Relaxed structures from a DFT study of the aqueous equilibrium [In(NH3)5(H2O)]³⁺ + NH3 ⇌ [In(NH3)6]³⁺ + H2O

They can include metastable forms and fragments. Learned potentials proposed many of the starting structures.

A dissolved species (18 H, 1 In and 6 N atoms, charge +3, singlet), relaxed in B3LYP-D4 in a continuum of water:
25
pbc="F F F"
In 0 -0.003 0
N -2.022 -1.011 0.368
H -2.773 -0.326 0.5
H -2.299 -1.604 -0.421
H -2.016 -1.609 1.2
N -0.739 0.535 -2.098
H -1.682 0.935 -2.077
H -0.78 -0.284 -2.712
H -0.136 1.222 -2.561
N -0.773 2.003 0.793
H -0.941 2.679 0.041
H -1.656 1.901 1.302
H -0.107 2.437 1.438
N 0.863 -1.991 -0.738
H 1.773 -2.189 -0.31
H 1.007 -1.995 -1.752
H 0.255 -2.786 -0.521
N 2.023 0.962 -0.463
H 1.972 1.985 -0.482
H 2.383 0.667 -1.376
H 2.736 0.714 0.23
N 0.648 -0.5 2.14
H -0.102 -0.318 2.814
H 0.913 -1.483 2.251
H 1.453 0.06 2.435

A dissolved species (18 H, 1 In and 6 N atoms, charge +3, singlet), relaxed in B3LYP-D4 in a continuum of water:
25
pbc="F F F"
In -0.001 0 -0.002
N 0.662 1.808 1.239
H 0.098 1.914 2.087
H 0.577 2.685 0.716
H 1.639 1.737 1.54
N 0.535 1.125 -1.924
H -0.251 1.674 -2.286
H 1.31 1.779 -1.779
H 0.821 0.488 -2.674
N -0.529 -1.116 1.927
H -1.234 -1.843 1.77
H -0.909 -0.486 2.64
H 0.284 -1.579 2.344
N -0.667 -1.813 -1.234
H -0.175 -1.865 -2.131
H -1.669 -1.795 -1.446
H -0.483 -2.695 -0.745
N -2.119 0.865 -0.083
H -2.12 1.883 0.036
H -2.726 0.481 0.647
H -2.577 0.672 -0.979
N 2.117 -0.869 0.073
H 2.718 -0.502 -0.671
H 2.115 -1.889 -0.025
H 2.585 -0.659 0.961

A dissolved species with 12 outer waters (42 H, 1 In, 6 N and 12 O atoms, charge +3, singlet), relaxed in B3LYP-D4 in a continuum of water:
61
pbc="F F F"
In -1.317 -0.08 -0.082
N -1.008 1.694 1.328
H -1.835 1.86 1.908
H -0.816 2.568 0.811
H -0.226 1.543 1.971
N -0.676 1.041 -1.969
H -1.475 1.342 -2.533
H -0.108 1.873 -1.791
H -0.107 0.406 -2.54
N -1.971 -1.4 1.68
H -2.799 -1.955 1.45
H -2.204 -0.85 2.51
H -1.231 -2.059 1.953
N -1.629 -1.88 -1.46
H -0.999 -1.822 -2.266
H -2.584 -1.94 -1.823
H -1.417 -2.766 -0.98
N -3.453 0.666 -0.372
H -3.421 1.639 -0.721
H -3.989 0.666 0.499
H -3.983 0.111 -1.049
N 0.846 -0.651 0.299
H 1.509 -0.031 -0.181
H 1.057 -1.599 -0.017
H 1.061 -0.618 1.297
O 2.643 0.8 -1.67
H 2.23 0.102 -2.237
H 3.599 0.661 -1.735
O -2.925 3.373 -1.437
H -3.535 4.118 -1.339
H -2.069 3.685 -1.053
O -0.574 -4.225 -0.012
H -0.797 -5.168 0.011
H -0.337 -3.98 0.914
O -0.211 6.638 0.706
H -0.318 6.683 1.669
H -0.864 7.268 0.361
O 1.679 3.354 -1.837
H 1.621 3.591 -2.774
H 2.063 2.443 -1.821
O 1.693 -3.35 -1.282
H 2.147 -4.053 -1.772
H 0.87 -3.766 -0.922
O -0.519 4.074 -0.324
H 0.285 3.878 -0.858
H -0.403 4.982 0.037
O 3.545 -0.88 2.441
H 2.681 -0.745 2.896
H 3.612 -0.147 1.81
O 1.039 -0.865 3.66
H 0.676 -1.703 3.293
H 0.353 -0.198 3.506
O 0.362 -3.307 2.44
H 1.297 -3.377 2.098
H 0.281 -3.984 3.129
O 2.832 -3.342 1.357
H 2.59 -3.279 0.41
H 3.156 -2.449 1.62
O 1.224 -1.178 -2.951
H 1.38 -1.984 -2.401
H 1.47 -1.43 -3.853
